Relaxed structures from a DFT study of gaseous InH2Ph; name: dihydrido(phenyl)indium

They can include metastable forms and fragments. An ion may have rearranged or come apart. Learned potentials proposed many of the starting structures.

The neutral form of InH2Ph (6 C, 7 H and 1 In atoms, singlet), relaxed in ωB97X-D3(BJ):
14
pbc="F F F"
In -1.768 -0.281 -2.217
H -1.104 -0.544 -3.786
H -3.468 -0.182 -1.947
C 0.946 -0.146 -0.732
C 1.816 -0.009 0.353
C 1.303 0.207 1.634
C -0.078 0.285 1.826
C -0.942 0.147 0.737
C -0.448 -0.071 -0.561
H 1.366 -0.314 -1.729
H 2.898 -0.072 0.199
H 1.982 0.314 2.485
H -0.482 0.455 2.829
H -2.022 0.21 0.908

The cation of InH2Ph (6 C, 7 H and 1 In atoms, charge +1, doublet), relaxed in ωB97X-D3(BJ):
14
pbc="F F F"
In -1.732 0.106 -2.245
H -0.689 0.062 -3.563
H -3.249 0.375 -1.574
C 0.951 -0.562 -0.726
C 1.749 0.056 0.241
C 1.185 0.459 1.459
C -0.175 0.27 1.738
C -1.001 -0.346 0.794
C -0.415 -0.614 -0.444
H 1.377 -0.926 -1.665
H 2.817 0.195 0.049
H 1.831 0.898 2.226
H -0.592 0.572 2.703
H -2.056 -0.545 1.007

The anion of InH2Ph (6 C, 7 H and 1 In atoms, charge -1, doublet), relaxed in ωB97X-D3(BJ):
14
pbc="F F F"
In -1.838 -0.693 -2.232
H -1.042 -0.224 -3.756
H -3.382 0.152 -1.947
C 0.932 -0.25 -0.711
C 1.808 0.002 0.352
C 1.303 0.282 1.626
C -0.083 0.307 1.814
C -0.942 0.052 0.739
C -0.468 -0.233 -0.556
H 1.357 -0.465 -1.7
H 2.892 -0.019 0.186
H 1.982 0.48 2.463
H -0.495 0.528 2.806
H -2.025 0.081 0.916

The neutral form of InHPh (6 C, 6 H and 1 In atoms, doublet), relaxed in ωB97X-D3(BJ):
13
pbc="F F F"
In -2.66 0.716 1.547
H -3.68 1.895 0.729
C -0.498 0.736 -0.664
C 0.686 0.404 -1.33
C 1.568 -0.518 -0.763
C 1.266 -1.104 0.469
C 0.081 -0.769 1.129
C -0.818 0.156 0.575
H -1.177 1.463 -1.124
H 0.92 0.865 -2.294
H 2.496 -0.779 -1.281
H 1.957 -1.826 0.915
H -0.14 -1.239 2.093

The cation of InHPh (6 C, 6 H and 1 In atoms, charge +1, singlet), relaxed in ωB97X-D3(BJ):
13
pbc="F F F"
In -2.578 0.912 1.188
H -4.016 1.425 1.854
C -0.377 0.816 -0.861
C 0.829 0.383 -1.41
C 1.602 -0.569 -0.739
C 1.178 -1.095 0.484
C -0.024 -0.672 1.047
C -0.805 0.286 0.372
H -0.968 1.563 -1.4
H 1.166 0.79 -2.367
H 2.546 -0.904 -1.175
H 1.787 -1.841 1.002
H -0.339 -1.094 2.006

The anion of InHPh (6 C, 6 H and 1 In atoms, charge -1, singlet), relaxed in ωB97X-D3(BJ):
13
pbc="F F F"
In -2.771 0.658 1.769
H -3.345 1.868 0.444
C -0.523 0.736 -0.638
C 0.656 0.412 -1.323
C 1.555 -0.51 -0.773
C 1.257 -1.096 0.462
C 0.071 -0.755 1.128
C -0.857 0.166 0.607
H -1.214 1.46 -1.087
H 0.878 0.878 -2.291
H 2.479 -0.769 -1.302
H 1.952 -1.819 0.905
H -0.138 -1.229 2.098
